Relaxed point defects in Sn5ZrZnO13 (C2/m)

Each is one defect in a periodic cell, named by the atoms that it adds and removes. Nearby atoms may have rearranged, and its site needn't be the most stable one. Unless it was free, the lattice is the bulk crystal's, which may come from another functional.

One Sn vacancy (O104Sn39Zn8Zr8, charge -4), loosely relaxed in r2SCAN:
159
Lattice="-0.4935 -6.4234 6.7623 0.4935 -6.4234 -6.7623 22.7428 -1.6059 0.0767" pbc="T T T"
O 12.699 -8.038 -5.834
Sn 14.704 -8.023 -5.513
Zn 11.671 -6.426 -5.54
O 16.792 -8.016 -5.401
Sn 18.081 -6.422 -5.317
O 19.392 -8.031 -5.231
Sn 21.435 -8.029 -5.104
O 0.736 -6.422 -5.056
Sn 2.057 -8.029 -4.962
O 3.332 -6.423 -4.91
Sn 5.424 -6.424 -4.716
O 7.43 -6.424 -4.494
Zr 8.814 -8.045 -4.432
O 10.16 -6.421 -4.415
O 14.773 -9.619 -4.222
O 14.512 -6.425 -4.192
O 21.345 -9.631 -3.79
O 21.331 -6.423 -3.795
O 5.167 -8.031 -3.44
O 5.166 -4.816 -3.441
O 17.933 -9.618 -3.245
O 17.937 -6.422 -3.25
O 1.835 -8.031 -2.903
O 1.838 -4.814 -2.905
O 9.094 -8.199 -2.446
O 12.998 -8.2 -2.437
O 9.084 -4.651 -2.445
O 12.999 -4.647 -2.438
O 13.172 -11.272 -2.192
Zr 14.433 -9.608 -2.168
Zr 14.432 -3.238 -2.168
Zr 13.958 -6.424 -2.095
O 15.831 -11.227 -2.049
O 15.687 -7.954 -2.032
O 15.686 -4.893 -2.031
Sn 17.833 -11.234 -1.932
Zn 10.992 -8.025 -1.887
Sn 17.72 -8.013 -1.931
Zn 10.983 -4.826 -1.892
Sn 17.719 -4.831 -1.932
O 19.889 -11.24 -1.814
O 19.841 -8.033 -1.815
O 19.841 -4.813 -1.815
Sn 21.163 -9.623 -1.725
Sn 21.126 -6.421 -1.726
Sn 21.163 -3.226 -1.725
O 22.478 -11.234 -1.639
Sn 1.808 -9.629 -1.579
O 22.455 -8.016 -1.639
Sn 1.779 -6.421 -1.578
O 22.461 -4.826 -1.64
Sn 1.798 -3.219 -1.58
Sn 5.163 -11.234 -1.358
O 3.839 -9.617 -1.42
O 6.454 -9.648 -1.366
O 3.776 -6.424 -1.409
O 3.834 -3.23 -1.421
O 6.452 -3.198 -1.366
Sn 5.209 -7.995 -1.346
O 6.4 -6.421 -1.328
Sn 5.204 -4.85 -1.347
Zn 11.577 -11.232 -1.174
Sn 8.546 -9.639 -1.114
O 11.612 -6.421 -1.078
Sn 8.543 -3.206 -1.116
O 10.629 -9.631 -0.798
O 10.628 -3.219 -0.797
O 17.806 -12.846 -0.613
O 17.766 -9.626 -0.613
O 17.789 -6.421 -0.606
O 17.767 -3.219 -0.613
O 1.656 -11.24 -0.275
O 1.627 -8.033 -0.271
O 1.63 -4.811 -0.269
O 1.657 -1.611 -0.273
O 14.411 -12.847 -0.051
O 14.343 -9.631 -0.071
O 14.335 -6.424 -0.067
O 14.341 -3.219 -0.07
O 8.388 -11.278 0.196
O 8.312 -8.245 0.247
O 8.307 -4.598 0.248
O 8.389 -1.571 0.198
O 21.033 -12.846 0.342
O 21.029 -9.633 0.345
O 21.017 -6.423 0.349
O 21.029 -3.212 0.345
O 4.985 -11.243 0.706
O 4.966 -8.049 0.727
O 4.965 -4.799 0.729
O 4.984 -1.606 0.706
O 12.205 -11.235 0.929
Zn 11.252 -6.423 0.88
Zn 11.193 -9.554 1.149
Zn 11.195 -3.295 1.148
Sn 14.227 -8.032 1.249
Sn 14.21 -11.248 1.251
O 12.252 -8.014 1.344
O 16.312 -8.031 1.334
Sn 14.226 -4.818 1.252
O 16.312 -4.816 1.336
O 16.298 -11.254 1.362
Sn 17.573 -9.639 1.45
O 12.252 -4.836 1.358
O 18.899 -11.237 1.531
Sn 17.582 -6.424 1.451
Sn 17.573 -3.208 1.45
O 18.897 -8.035 1.558
O 18.898 -4.811 1.558
Sn 20.943 -11.239 1.658
O 0.242 -9.635 1.713
Sn 20.94 -8.03 1.661
O 0.242 -6.423 1.721
Sn 20.94 -4.816 1.662
O 0.24 -3.212 1.714
Sn 1.565 -11.239 1.799
Sn 1.566 -8.028 1.797
Sn 1.566 -4.817 1.798
O 2.838 -9.634 1.863
O 2.843 -6.423 1.863
O 2.837 -3.211 1.869
Sn 4.93 -9.637 2.05
Sn 4.944 -6.424 2.023
O 9.678 -6.424 2.088
Sn 4.93 -3.21 2.051
Zr 8.366 -8.016 2.151
Zr 8.366 -4.832 2.153
Zr 8.317 -11.225 2.329
O 6.922 -9.671 2.313
O 9.666 -9.649 2.277
O 6.941 -6.424 2.25
O 6.922 -3.174 2.316
O 9.665 -3.199 2.274
O 14.277 -9.652 2.541
O 14.336 -6.426 2.561
O 20.851 -9.637 2.972
O 20.857 -6.423 2.976
O 4.694 -8.018 3.338
O 4.696 -4.829 3.339
O 17.44 -9.65 3.517
O 17.484 -6.423 3.516
O 1.369 -8.033 3.865
O 1.368 -4.818 3.866
O 8.239 -8.014 4.345
O 8.238 -4.834 4.348
O 12.678 -7.999 4.571
Zr 13.983 -6.424 4.593
O 15.338 -8.043 4.715
Sn 17.34 -8.034 4.83
O 19.398 -8.03 4.949
Sn 20.699 -6.423 5.039
O 21.984 -8.039 5.125
Sn 1.304 -6.426 5.184
O 3.333 -6.424 5.343
Sn 4.666 -8.038 5.404
O 5.95 -6.425 5.456
Zn 11.082 -8.042 5.589
Sn 8.047 -6.426 5.635
O 10.106 -6.425 5.949

One Sn vacancy (O104Sn39Zn8Zr8, charge -3, atomic moments summing to 0.9 μB), loosely relaxed in r2SCAN:
159
Lattice="-0.4935 -6.4234 6.7623 0.4935 -6.4234 -6.7623 22.7428 -1.6059 0.0767" pbc="T T T"
O 12.713 -8.028 -5.866
Sn 14.72 -8.026 -5.608
Zn 11.658 -6.427 -5.554
O 16.79 -8.027 -5.452
Sn 18.083 -6.422 -5.364
O 19.39 -8.028 -5.273
Sn 21.438 -8.03 -5.114
O 0.736 -6.424 -5.037
Sn 2.058 -8.031 -4.938
O 3.339 -6.425 -4.872
Sn 2.059 -4.818 -4.938
Sn 5.434 -6.425 -4.672
O 7.452 -6.425 -4.454
Zr 8.828 -8.04 -4.392
O 10.194 -6.426 -4.365
Zr 8.829 -4.811 -4.392
O 14.679 -9.614 -4.288
O 14.607 -6.421 -4.294
O 21.325 -9.634 -3.802
O 21.322 -6.424 -3.804
O 5.185 -8.032 -3.395
O 5.184 -4.819 -3.395
O 17.953 -9.625 -3.296
O 17.948 -6.422 -3.298
O 1.838 -8.033 -2.879
O 1.84 -4.814 -2.88
O 9.112 -8.19 -2.399
O 9.113 -4.661 -2.399
O 13.154 -11.266 -2.255
O 13.013 -8.056 -2.336
O 13.012 -4.788 -2.334
Zr 14.392 -9.612 -2.233
Zr 14.287 -6.421 -2.226
Zr 14.39 -3.231 -2.233
O 15.807 -11.201 -2.122
O 15.742 -7.995 -2.126
O 15.741 -4.848 -2.126
Sn 17.824 -11.233 -1.983
Sn 17.783 -8.022 -1.983
Sn 17.781 -4.822 -1.983
Zn 11.039 -8.073 -1.896
Zn 11.038 -4.776 -1.892
O 19.88 -11.242 -1.829
O 19.861 -8.029 -1.83
O 19.86 -4.816 -1.83
Sn 21.173 -9.632 -1.734
Sn 21.16 -6.421 -1.735
Sn 21.174 -3.218 -1.734
O 22.478 -11.239 -1.642
Sn 1.808 -9.631 -1.557
O 22.465 -8.025 -1.643
Sn 1.783 -6.423 -1.556
O 22.472 -4.819 -1.643
Sn 1.805 -3.217 -1.556
O 3.842 -9.616 -1.383
O 3.775 -6.426 -1.37
O 3.841 -3.235 -1.383
Sn 5.16 -11.23 -1.313
O 6.46 -9.637 -1.295
Sn 5.199 -7.992 -1.302
O 6.407 -6.425 -1.272
Sn 5.198 -4.86 -1.302
O 6.459 -3.214 -1.294
Sn 5.159 -1.621 -1.313
Zn 11.574 -11.248 -1.195
Sn 8.541 -9.63 -1.069
Sn 8.541 -3.22 -1.07
O 10.946 -6.425 -0.856
O 10.642 -9.65 -0.802
O 10.642 -3.195 -0.806
O 17.763 -12.845 -0.665
O 17.764 -9.627 -0.662
O 17.759 -6.422 -0.66
O 17.765 -3.217 -0.662
O 1.653 -11.24 -0.251
O 1.622 -8.036 -0.247
O 1.623 -4.811 -0.247
O 1.654 -1.609 -0.25
O 14.41 -12.844 -0.141
O 14.348 -9.62 -0.144
O 14.315 -6.421 -0.148
O 14.352 -3.221 -0.145
O 8.422 -11.273 0.249
O 8.424 -1.578 0.249
O 21.034 -12.848 0.333
O 21.029 -9.634 0.334
O 8.387 -8.241 0.307
O 21.026 -6.424 0.335
O 8.392 -4.605 0.31
O 21.03 -3.213 0.334
O 4.99 -11.245 0.751
O 4.975 -8.051 0.775
O 4.974 -4.801 0.775
O 4.99 -1.607 0.751
O 12.219 -11.243 0.902
Zn 11.172 -9.575 1.134
Zn 11.151 -6.418 1.101
Zn 11.167 -3.269 1.134
Sn 14.227 -11.238 1.156
O 12.228 -7.998 1.203
Sn 14.211 -8.023 1.171
O 12.23 -4.841 1.193
Sn 14.212 -4.817 1.17
O 16.296 -11.241 1.311
O 16.292 -8.033 1.294
O 16.293 -4.811 1.294
Sn 17.586 -9.633 1.4
Sn 17.576 -6.422 1.402
Sn 17.587 -3.212 1.4
O 18.897 -11.239 1.489
O 18.893 -8.026 1.503
O 18.894 -4.819 1.504
Sn 20.946 -11.241 1.648
Sn 20.943 -8.029 1.649
Sn 20.943 -4.818 1.65
O 0.241 -9.636 1.732
O 0.241 -6.425 1.738
O 0.24 -3.212 1.732
Sn 1.566 -8.031 1.82
Sn 1.565 -4.818 1.82
O 2.843 -9.636 1.9
O 2.847 -6.424 1.899
O 2.842 -3.213 1.902
Sn 4.933 -9.642 2.093
Sn 4.943 -6.426 2.07
Sn 4.931 -3.21 2.092
Zr 8.343 -8.03 2.221
Zr 8.343 -4.821 2.224
O 9.697 -9.649 2.334
O 6.946 -6.425 2.281
O 9.657 -6.425 2.294
O 9.699 -3.201 2.34
O 6.939 -9.687 2.352
O 6.938 -3.165 2.351
O 14.186 -9.651 2.475
O 14.284 -6.419 2.487
O 20.832 -9.636 2.96
O 20.837 -6.425 2.962
O 4.716 -8.025 3.386
O 4.716 -4.827 3.386
O 17.46 -9.643 3.466
O 17.46 -6.422 3.469
O 1.373 -8.032 3.888
O 1.372 -4.817 3.888
O 8.209 -8.028 4.402
O 8.208 -4.823 4.403
O 12.661 -8 4.505
Zr 14.003 -6.422 4.526
O 15.313 -8.065 4.639
Sn 17.332 -8.034 4.78
O 19.389 -8.029 4.934
Sn 20.693 -6.423 5.029
O 21.986 -8.034 5.121
Sn 1.309 -6.425 5.206
O 3.339 -6.425 5.377
O 5.948 -6.426 5.515
Zn 11.075 -8.017 5.558
Sn 8.029 -6.425 5.679
O 10.099 -6.422 5.951

One interstitial O atom (O105Sn40Zn8Zr8, charge -2), loosely relaxed in r2SCAN:
161
Lattice="-0.4935 -6.4234 6.7623 0.4935 -6.4234 -6.7623 22.7428 -1.6059 0.0767" pbc="T T T"
O 12.684 -7.976 -5.775
Sn 14.722 -8.022 -5.516
O 16.793 -8.016 -5.321
Sn 18.11 -6.427 -5.284
O 19.401 -8.038 -5.214
Sn 21.447 -8.028 -5.091
O 0.751 -6.41 -5.055
Sn 2.044 -8.02 -4.978
Zn 11.921 -6.311 -4.998
O 3.355 -6.438 -4.907
O 10.03 -6.665 -4.81
Sn 5.443 -6.408 -4.773
Zr 8.642 -8.035 -4.574
O 7.453 -6.333 -4.589
O 14.647 -9.609 -4.209
O 14.498 -6.392 -4.23
O 21.357 -9.633 -3.776
O 21.348 -6.424 -3.775
O 11.272 -4.818 -3.792
O 5.279 -8.029 -3.472
O 5.187 -4.819 -3.47
O 17.995 -9.636 -3.219
O 18.015 -6.422 -3.219
O 1.86 -8.03 -2.913
O 1.885 -4.819 -2.907
O 8.616 -8.012 -2.484
O 8.735 -4.817 -2.466
O 13.181 -11.24 -2.15
Zr 14.461 -9.634 -2.152
O 15.838 -11.241 -2.072
O 13.162 -8.019 -2.14
O 15.843 -8.017 -2.088
Zr 14.471 -6.413 -2.111
O 15.861 -4.817 -2.101
Zr 14.472 -3.222 -2.109
O 13.247 -4.817 -1.958
Sn 17.856 -11.24 -1.907
Sn 17.857 -8.028 -1.91
Zn 11.27 -4.816 -1.881
Sn 17.869 -4.816 -1.908
O 19.909 -11.24 -1.783
O 19.909 -8.032 -1.777
O 19.914 -4.816 -1.773
Sn 21.203 -9.637 -1.707
Sn 21.2 -6.425 -1.707
Sn 21.206 -3.21 -1.708
O 22.497 -11.243 -1.627
Sn 1.811 -9.635 -1.595
O 22.495 -8.028 -1.63
Sn 1.805 -6.427 -1.594
O 22.496 -4.82 -1.633
Sn 1.805 -3.21 -1.594
O 3.844 -9.625 -1.483
O 3.835 -6.443 -1.471
O 3.835 -3.193 -1.471
Sn 5.153 -11.241 -1.407
Sn 5.178 -8.03 -1.402
O 6.435 -6.397 -1.373
Sn 5.125 -4.818 -1.409
O 6.435 -3.238 -1.374
O 6.447 -9.647 -1.345
Sn 8.526 -9.63 -1.154
Sn 8.505 -6.419 -1.169
Sn 8.505 -3.215 -1.168
Zn 11.53 -11.237 -1.109
Zn 11.562 -8.059 -1.059
O 10.531 -9.625 -1.044
O 10.57 -6.391 -0.87
O 10.57 -3.243 -0.867
O 17.782 -12.846 -0.584
O 17.78 -9.634 -0.584
O 17.772 -6.423 -0.584
O 17.771 -3.209 -0.585
O 1.702 -11.242 -0.284
O 1.679 -8.032 -0.284
O 1.687 -4.818 -0.283
O 1.678 -1.605 -0.284
O 14.484 -12.877 -0.062
O 14.486 -9.604 -0.062
O 14.41 -6.436 -0.029
O 14.411 -3.198 -0.028
O 8.409 -11.241 0.131
O 8.232 -7.996 0.077
O 8.34 -4.818 0.115
O 8.229 -1.638 0.078
O 21.039 -12.847 0.358
O 21.047 -9.637 0.36
O 21.044 -6.422 0.359
O 21.049 -3.21 0.359
O 4.893 -4.819 0.645
O 4.94 -11.243 0.65
O 4.997 -8.036 0.665
O 4.998 -1.602 0.665
O 12.306 -11.239 0.759
O 12.19 -8.083 0.986
Zn 11.153 -6.401 1.148
Sn 14.276 -11.241 1.177
Sn 14.228 -8.036 1.246
O 12.207 -4.817 1.219
Sn 14.204 -4.818 1.25
Zn 11.153 -3.233 1.151
O 16.312 -11.242 1.438
O 16.299 -8.042 1.441
O 16.285 -4.817 1.412
O 18.912 -11.24 1.547
Sn 17.613 -9.632 1.478
O 18.905 -8.021 1.548
Sn 17.583 -6.422 1.479
O 18.896 -4.817 1.549
Sn 17.584 -3.212 1.479
Sn 20.957 -11.243 1.672
O 0.259 -9.65 1.707
Sn 20.947 -8.028 1.671
O 0.245 -6.427 1.704
Sn 20.941 -4.816 1.671
O 0.243 -3.209 1.704
Sn 1.599 -11.242 1.789
Zn 11.438 -9.745 1.78
Sn 1.554 -8.039 1.785
Sn 1.546 -4.817 1.784
O 2.862 -9.623 1.856
O 2.823 -6.431 1.857
O 2.822 -3.204 1.857
Sn 4.951 -9.653 1.989
O 9.542 -9.393 1.951
Sn 4.872 -6.418 1.978
Sn 4.872 -3.22 1.978
O 6.872 -6.356 2.119
O 6.87 -3.282 2.119
Zr 8.641 -11.239 2.219
O 6.96 -9.724 2.172
Zr 8.154 -8.025 2.188
O 9.553 -6.438 2.194
Zr 8.313 -4.817 2.232
O 9.552 -3.196 2.195
O 14.003 -9.665 2.534
O 14.154 -6.449 2.554
O 20.862 -9.636 2.986
O 20.86 -6.422 2.986
O 4.785 -8.032 3.29
O 4.692 -4.819 3.291
O 17.518 -9.634 3.542
O 17.502 -6.42 3.543
O 1.367 -8.03 3.849
O 1.376 -4.819 3.85
O 8.127 -8.045 4.279
O 8.097 -4.818 4.291
O 12.666 -8.04 4.625
Zr 13.967 -6.424 4.611
O 15.349 -8.04 4.675
Sn 17.364 -8.028 4.852
O 19.417 -8.03 4.98
O 22.005 -8.026 5.133
Sn 20.707 -6.423 5.054
Sn 1.318 -6.425 5.167
O 3.351 -6.435 5.279
Sn 4.685 -8.029 5.361
O 5.954 -6.412 5.416
Sn 8.033 -6.428 5.608
Zn 11.067 -7.997 5.707
O 10.039 -6.427 5.729

One interstitial O atom (O105Sn40Zn8Zr8, charge -1, atomic moments summing to 0.9 μB), loosely relaxed in r2SCAN:
161
Lattice="-0.4935 -6.4234 6.7623 0.4935 -6.4234 -6.7623 22.7428 -1.6059 0.0767" pbc="T T T"
O 12.694 -8.028 -5.881
Sn 14.731 -8.023 -5.594
O 16.793 -8.017 -5.397
Zn 11.77 -6.374 -5.404
O 19.4 -8.036 -5.26
Sn 18.11 -6.425 -5.339
Sn 21.445 -8.029 -5.103
O 0.753 -6.412 -5.033
Sn 2.039 -8.023 -4.946
O 3.357 -6.435 -4.858
Sn 5.424 -6.411 -4.709
O 10.08 -6.665 -4.587
Zr 8.643 -8.059 -4.489
O 7.455 -6.359 -4.536
O 14.629 -9.613 -4.288
O 14.535 -6.405 -4.302
O 21.353 -9.634 -3.789
O 21.345 -6.424 -3.789
O 11.063 -4.813 -3.831
O 5.31 -8.032 -3.402
O 5.235 -4.818 -3.398
O 17.988 -9.635 -3.273
O 18.002 -6.423 -3.273
O 1.884 -8.03 -2.878
O 1.903 -4.818 -2.874
O 8.626 -8.039 -2.401
O 8.651 -4.819 -2.396
O 13.151 -11.239 -2.241
Zr 14.467 -9.632 -2.228
O 13.146 -8.022 -2.234
Zr 14.476 -6.415 -2.199
O 15.846 -4.817 -2.165
Zr 14.476 -3.218 -2.199
O 15.825 -11.24 -2.139
O 15.832 -8.025 -2.149
O 13.21 -4.817 -2.115
Sn 17.854 -11.239 -1.962
Sn 17.857 -8.028 -1.962
Sn 17.865 -4.817 -1.962
Zn 11.281 -4.818 -1.863
O 19.906 -11.24 -1.805
O 19.907 -8.031 -1.8
O 19.91 -4.816 -1.798
Sn 21.2 -9.636 -1.72
Sn 21.198 -6.425 -1.72
Sn 21.203 -3.211 -1.72
O 22.498 -11.243 -1.629
Sn 1.805 -9.634 -1.563
O 22.497 -8.028 -1.632
Sn 1.802 -6.426 -1.563
O 22.499 -4.819 -1.635
Sn 1.802 -3.21 -1.563
O 3.851 -9.626 -1.42
O 3.843 -6.44 -1.418
O 3.844 -3.196 -1.418
Sn 5.145 -11.242 -1.335
O 6.461 -9.651 -1.261
Sn 5.166 -8.033 -1.333
O 6.443 -6.41 -1.276
Sn 5.127 -4.819 -1.338
O 6.442 -3.227 -1.276
Zn 11.552 -11.24 -1.195
Zn 11.574 -8.028 -1.156
Sn 8.526 -9.635 -1.075
Sn 8.497 -6.427 -1.096
Sn 8.497 -3.212 -1.096
O 10.558 -6.387 -0.9
O 10.559 -3.249 -0.899
O 10.555 -9.624 -0.838
O 17.765 -12.845 -0.641
O 17.764 -9.634 -0.641
O 17.758 -6.422 -0.641
O 17.758 -3.21 -0.642
O 1.712 -11.241 -0.251
O 1.692 -8.031 -0.25
O 1.699 -4.818 -0.251
O 1.691 -1.604 -0.252
O 14.423 -12.859 -0.136
O 14.424 -9.618 -0.136
O 14.401 -6.429 -0.118
O 14.4 -3.202 -0.116
O 8.442 -11.243 0.222
O 8.305 -8.009 0.177
O 8.38 -4.819 0.193
O 8.306 -1.629 0.177
O 21.052 -12.848 0.348
O 21.058 -9.636 0.349
O 21.056 -6.422 0.347
O 21.061 -3.211 0.348
O 4.964 -11.242 0.724
O 5.024 -8.032 0.738
O 4.927 -4.819 0.717
O 5.024 -1.605 0.738
O 12.27 -11.24 0.762
O 12.202 -8.03 0.88
Sn 14.272 -11.239 1.139
Zn 11.156 -6.392 1.146
O 12.21 -4.818 1.098
Zn 11.157 -3.244 1.148
Sn 14.238 -8.029 1.168
Sn 14.211 -4.817 1.171
O 16.309 -11.241 1.365
Zn 11.278 -9.682 1.361
Sn 17.614 -9.632 1.423
O 16.298 -8.039 1.366
Sn 17.587 -6.42 1.423
O 16.284 -4.816 1.353
Sn 17.589 -3.212 1.423
O 18.91 -11.239 1.503
O 18.904 -8.022 1.502
O 18.897 -4.816 1.503
Sn 20.955 -11.243 1.66
O 0.261 -9.647 1.729
Sn 20.946 -8.028 1.659
O 0.25 -6.426 1.727
Sn 20.942 -4.817 1.658
O 0.248 -3.211 1.727
Sn 1.586 -11.241 1.82
Sn 1.549 -8.037 1.817
Sn 1.544 -4.817 1.816
O 2.865 -9.624 1.905
O 2.833 -6.431 1.903
O 2.833 -3.204 1.903
Sn 4.875 -6.413 2.046
Sn 4.874 -3.224 2.046
Sn 4.932 -9.649 2.054
O 6.963 -9.701 2.225
O 9.585 -9.395 2.171
O 6.894 -6.346 2.208
O 6.894 -3.29 2.208
Zr 8.512 -11.242 2.304
Zr 8.149 -7.999 2.273
O 9.587 -6.442 2.253
Zr 8.348 -4.818 2.295
O 9.586 -3.194 2.253
O 14.041 -9.648 2.46
O 14.135 -6.442 2.477
O 20.858 -9.636 2.973
O 20.855 -6.422 2.973
O 4.817 -8.028 3.36
O 4.721 -4.818 3.364
O 17.507 -9.634 3.489
O 17.495 -6.421 3.49
O 1.391 -8.029 3.884
O 1.4 -4.817 3.885
O 8.134 -8.023 4.361
O 8.187 -4.819 4.38
O 12.653 -8.036 4.529
Zr 13.972 -6.425 4.534
O 15.338 -8.031 4.614
Sn 17.363 -8.028 4.8
O 19.414 -8.03 4.959
Sn 20.704 -6.423 5.042
O 22.006 -8.027 5.131
Sn 1.312 -6.424 5.199
O 3.358 -6.434 5.341
Sn 4.673 -8.026 5.43
O 5.968 -6.408 5.501
Zn 11.082 -8.031 5.609
Sn 8.033 -6.427 5.687
O 10.063 -6.433 5.925

One interstitial Zn atom (O104Sn40Zn9Zr8, charge +2), loosely relaxed in r2SCAN:
161
Lattice="-0.4935 -6.4234 6.7623 0.4935 -6.4234 -6.7623 22.7428 -1.6059 0.0767" pbc="T T T"
O 12.612 -7.97 -5.779
Sn 14.691 -8.034 -5.645
O 16.722 -8.014 -5.478
Sn 18.069 -6.423 -5.374
O 19.35 -8.032 -5.287
Sn 21.431 -8.029 -5.124
O 0.752 -6.416 -5.039
Sn 2.052 -8.018 -4.939
Sn 2.071 -4.817 -4.936
O 3.381 -6.42 -4.832
Sn 5.452 -6.417 -4.678
O 7.558 -6.411 -4.557
Zr 8.905 -8.011 -4.421
Zn 12.189 -6.554 -4.439
Zr 8.894 -4.815 -4.378
O 14.539 -9.611 -4.329
O 14.435 -6.451 -4.31
O 10.261 -6.431 -4.266
O 21.306 -9.634 -3.817
O 21.312 -6.425 -3.813
O 5.334 -8.016 -3.357
O 5.391 -4.816 -3.357
O 17.871 -9.639 -3.316
O 17.881 -6.433 -3.312
O 1.917 -8.027 -2.868
O 1.913 -4.818 -2.864
O 12.968 -11.242 -2.482
O 8.641 -8.007 -2.369
O 13.088 -4.813 -2.356
Zr 14.321 -9.649 -2.276
O 13.018 -7.954 -2.341
O 8.709 -4.818 -2.334
Zr 14.493 -6.432 -2.193
O 15.784 -4.824 -2.182
Zr 14.511 -3.209 -2.192
O 15.671 -11.245 -2.149
O 15.727 -8.074 -2.145
Sn 17.769 -11.242 -2.003
Sn 17.81 -8.041 -1.994
Sn 17.85 -4.82 -1.997
O 19.84 -11.243 -1.848
O 19.859 -8.027 -1.834
O 19.88 -4.819 -1.835
Sn 21.158 -9.641 -1.745
Sn 21.189 -6.43 -1.742
O 22.47 -11.24 -1.645
Sn 1.789 -9.634 -1.562
O 22.478 -8.041 -1.647
Sn 1.797 -6.423 -1.558
O 22.486 -4.817 -1.647
Sn 1.802 -3.213 -1.557
O 3.87 -9.638 -1.425
O 3.874 -6.407 -1.373
O 3.876 -3.226 -1.373
Sn 5.151 -11.24 -1.3
O 10.58 -9.794 -1.255
Sn 5.149 -8.024 -1.295
Sn 5.185 -4.817 -1.291
Sn 5.152 -1.61 -1.294
O 6.482 -9.634 -1.158
O 6.503 -6.435 -1.188
Zn 11.599 -4.818 -1.156
O 6.504 -3.199 -1.188
Sn 8.51 -9.618 -1.108
Sn 8.552 -6.431 -1.053
Sn 8.552 -3.204 -1.053
Zn 11.567 -8.155 -1.032
O 10.597 -6.453 -0.798
O 10.595 -3.184 -0.799
O 17.683 -12.838 -0.68
O 17.678 -9.646 -0.68
O 17.668 -6.428 -0.687
O 17.665 -3.21 -0.688
O 14.155 -12.825 -0.175
O 1.724 -11.239 -0.248
O 14.162 -9.656 -0.175
O 1.721 -8.031 -0.245
O 14.253 -6.412 -0.159
O 1.696 -4.818 -0.244
O 14.256 -3.219 -0.161
O 1.719 -1.603 -0.247
Zn 10.862 -11.238 0.023
O 8.732 -11.241 0.247
O 8.442 -4.817 0.247
O 21.01 -12.846 0.326
O 21.008 -9.64 0.327
O 8.58 -8.058 0.255
O 21.025 -6.425 0.327
O 21.02 -3.21 0.325
O 8.578 -1.578 0.255
O 5.053 -11.239 0.771
O 5.007 -8.04 0.767
O 5.129 -4.816 0.797
O 5.008 -1.592 0.768
O 12.156 -4.814 0.912
O 12.118 -8.087 0.993
Sn 14.177 -11.238 1.139
Sn 14.196 -8.023 1.117
Zn 11.118 -6.426 1.233
Sn 14.187 -4.814 1.178
Zn 11.114 -3.202 1.234
O 16.208 -11.244 1.316
O 16.227 -8.044 1.282
O 16.229 -4.816 1.296
O 12.103 -11.228 1.412
Sn 17.57 -9.637 1.388
Sn 17.562 -6.423 1.384
Sn 17.566 -3.211 1.385
O 18.852 -11.24 1.494
O 18.851 -8.027 1.477
O 18.854 -4.819 1.465
Sn 20.939 -11.243 1.64
Sn 20.926 -8.032 1.637
Sn 20.925 -4.816 1.637
O 0.259 -9.642 1.724
O 0.243 -6.438 1.725
O 0.243 -3.198 1.726
Sn 1.56 -8.039 1.825
Sn 1.517 -4.818 1.821
O 2.887 -9.636 1.933
O 2.852 -6.409 1.923
O 2.851 -3.224 1.92
Sn 4.958 -9.637 2.085
Sn 4.88 -6.445 2.081
Sn 4.879 -3.187 2.081
O 7.065 -9.644 2.205
O 6.963 -6.542 2.201
O 6.96 -3.09 2.202
Zr 8.414 -8.046 2.341
Zr 8.011 -4.815 2.251
Zn 11.705 -9.487 2.365
O 14.047 -6.444 2.432
O 9.768 -9.624 2.503
O 13.961 -9.606 2.455
O 9.662 -6.264 2.5
O 9.658 -3.365 2.497
O 20.817 -9.638 2.949
O 20.82 -6.424 2.945
O 4.843 -8.039 3.406
O 17.377 -6.422 3.446
O 4.926 -4.816 3.393
O 17.38 -9.629 3.451
O 1.422 -8.03 3.896
O 1.405 -4.816 3.89
Zn 10.503 -4.819 4.007
O 8.148 -8.05 4.393
O 12.517 -8.119 4.395
O 8.034 -4.819 4.352
Zr 13.823 -6.412 4.484
O 15.233 -7.98 4.624
Sn 17.317 -8.019 4.769
O 19.366 -8.033 4.922
Sn 20.694 -9.631 5.019
Sn 20.666 -6.418 5.016
O 21.983 -8.021 5.117
Sn 1.299 -6.421 5.201
O 3.378 -6.42 5.338
O 10.089 -6.267 5.513
O 5.99 -6.421 5.606
Zn 11.074 -7.911 5.718
Sn 8.018 -6.442 5.655
